Relaxed surfaces of TiPd4Zn3 (P21)

Miller indices refer to the conventional cell with roughly a = 4.7 Å, b = 5.5 Å, c = 9.3 Å, beta = 107.4°. A slab's termination, or an adsorbate's site, needn't be the most stable one. Unless it was free, the lattice is the bulk crystal's, which may come from another functional.

A (001) slab (16 Pd, 4 Ti and 12 Zn atoms), relaxed in r2SCAN:
32
Lattice="4.7895 0 0 0 5.4592 0 0 0 30.3966" pbc="T T F"
Zn 3.817 4.11 7.381
Zn 1.461 0.11 7.455
Zn 3.878 1.455 7.506
Pd 1.357 2.93 7.502
Pd 3.123 2.679 9.646
Pd 3.104 5.376 9.576
Pd 0.721 1.27 9.667
Ti 0.731 3.997 9.799
Ti 2.264 1.266 11.748
Pd 2.266 4.029 11.914
Pd 4.667 5.414 11.946
Pd 4.675 2.653 11.985
Zn 3.891 1.354 14.116
Zn 1.46 2.788 14.059
Zn 3.879 4.145 14.056
Pd 1.532 0.098 14.209
Pd 2.952 2.828 16.188
Zn 3.024 0.058 16.338
Zn 0.605 1.415 16.341
Zn 0.593 4.084 16.281
Pd 4.598 5.383 18.411
Pd 2.218 1.299 18.482
Pd 4.606 2.684 18.45
Ti 2.22 3.995 18.649
Ti 3.753 1.267 20.597
Pd 3.763 4 20.73
Pd 1.38 2.646 20.821
Pd 1.361 5.409 20.751
Pd 3.127 0.2 22.895
Zn 3.023 2.839 22.941
Zn 0.606 4.185 22.891
Zn 0.667 1.381 23.015

A (100) slab (24 Pd, 6 Ti and 18 Zn atoms), relaxed in r2SCAN:
48
Lattice="5.4592 0 0 0 9.427 0 0 0 26.1438" pbc="T T F"
Zn 1.359 2.195 7.347
Zn 4.141 2.171 7.439
Zn 0.075 4.549 7.414
Pd 1.312 6.908 7.387
Pd 2.817 4.39 7.549
Pd 5.434 9.322 7.47
Pd 2.662 9.361 7.493
Ti 4.009 7.049 7.638
Ti 1.278 8.333 9.564
Zn 2.767 1.381 9.708
Zn 1.413 3.812 9.722
Zn 4.111 3.762 9.725
Pd 5.386 6.035 9.659
Pd 2.693 6.108 9.697
Pd 4.05 8.546 9.689
Pd 0.088 1.51 9.832
Pd 2.839 2.863 11.862
Pd 1.326 5.276 11.948
Pd 5.445 7.715 11.941
Zn 4.162 0.55 11.977
Zn 1.369 0.594 11.968
Zn 0.07 2.987 11.981
Ti 4.029 5.458 12.035
Pd 2.677 7.757 11.97
Ti 1.299 6.7 14.109
Zn 4.099 2.137 14.176
Zn 1.432 2.181 14.167
Pd 2.715 4.443 14.203
Pd 5.406 4.401 14.174
Pd 4.055 6.882 14.196
Zn 2.8 9.171 14.163
Pd 0.109 9.295 14.282
Pd 2.818 1.221 16.312
Zn 0.037 1.35 16.436
Pd 5.422 6.05 16.447
Zn 4.142 8.346 16.421
Zn 1.382 8.396 16.419
Pd 1.32 3.612 16.455
Pd 2.657 6.123 16.485
Ti 4.008 3.825 16.58
Ti 1.279 5.109 18.506
Pd 0.087 7.767 18.594
Zn 1.412 0.56 18.704
Pd 2.704 2.836 18.674
Pd 5.391 2.797 18.651
Zn 2.804 7.609 18.73
Zn 4.089 0.536 18.797
Pd 4.041 5.25 18.757

A (12-2) slab (40 Pd, 10 Ti and 30 Zn atoms), relaxed in r2SCAN with the first 16 atoms held:
80
Lattice="10.8398 0 0 -5.2867 9.5248 0 0 0 23.837" pbc="T T F"
Ti 1.557 0.844 11.824
Pd 5.592 3.225 11.841
Zn 9.515 0.836 11.911
Pd 4.151 0.86 11.864
Pd 2.768 3.276 11.922
Zn 1.503 5.54 11.947
Zn -1.185 5.632 11.934
Pd 4.179 5.667 11.896
Ti 6.773 5.711 11.897
Pd -2.501 7.982 11.883
Pd 5.515 8.076 11.903
Zn 6.826 0.856 12.002
Pd -0.042 3.18 12.013
Zn 8.199 3.212 11.988
Pd 0.308 7.929 12.004
Zn 2.907 7.942 11.966
Zn -1.342 4.012 7.332
Pd 5.609 6.42 7.338
Pd 2.802 1.505 7.368
Zn 8.208 1.576 7.41
Pd 4.108 3.912 7.397
Pd 2.791 6.409 7.443
Zn 1.522 8.641 7.418
Zn -1.139 8.713 7.379
Pd 4.193 8.799 7.38
Pd -0.053 1.797 7.464
Zn 6.778 3.943 7.512
Ti 1.571 3.963 7.487
Zn -2.599 6.335 7.503
Ti -4.099 8.892 7.563
Pd 5.593 1.46 7.673
Pd -0.011 6.254 7.715
Ti 4.343 7.162 9.478
Pd 2.83 0.002 9.601
Pd 1.423 2.448 9.633
Ti 4.012 2.514 9.616
Pd 5.559 4.777 9.639
Pd -3.896 7.16 9.615
Pd -0.009 0.064 9.683
Zn -1.281 2.323 9.716
Zn 6.898 2.412 9.721
Pd 2.735 4.868 9.667
Zn 1.482 7.165 9.674
Pd -2.481 4.701 9.816
Zn 0.118 4.694 9.79
Zn -1.241 7.157 9.812
Zn 0.147 9.497 9.811
Pd 2.739 9.501 9.814
Zn 0.113 1.634 14.139
Pd 5.539 1.647 14.127
Pd 2.723 1.757 14.14
Ti 4.319 4.045 14.148
Zn 1.475 4.054 14.111
Pd 6.894 4.082 14.122
Pd -2.489 6.425 14.073
Zn 4.23 8.76 14.117
Pd -3.879 8.87 14.107
Pd 8.366 1.649 14.204
Zn -1.264 4.064 14.209
Pd 2.7 6.42 14.184
Zn 0.109 6.454 14.211
Pd 5.515 6.507 14.16
Ti -1.318 8.912 14.232
Zn 1.567 8.864 14.211
Pd 10.704 0.109 16.249
Ti 6.704 2.596 16.239
Pd 0.284 4.781 16.249
Ti -3.771 7.257 16.181
Pd 2.757 0.083 16.395
Pd 5.599 0.066 16.376
Zn 1.459 2.39 16.408
Pd 4.15 2.594 16.382
Pd -2.529 4.75 16.355
Pd 5.483 4.985 16.402
Pd -1.181 7.233 16.37
Zn 4.182 7.283 16.401
Zn 8.177 0.129 16.497
Zn -1.202 2.535 16.541
Zn 2.886 4.875 16.51
Zn 1.447 7.228 16.517
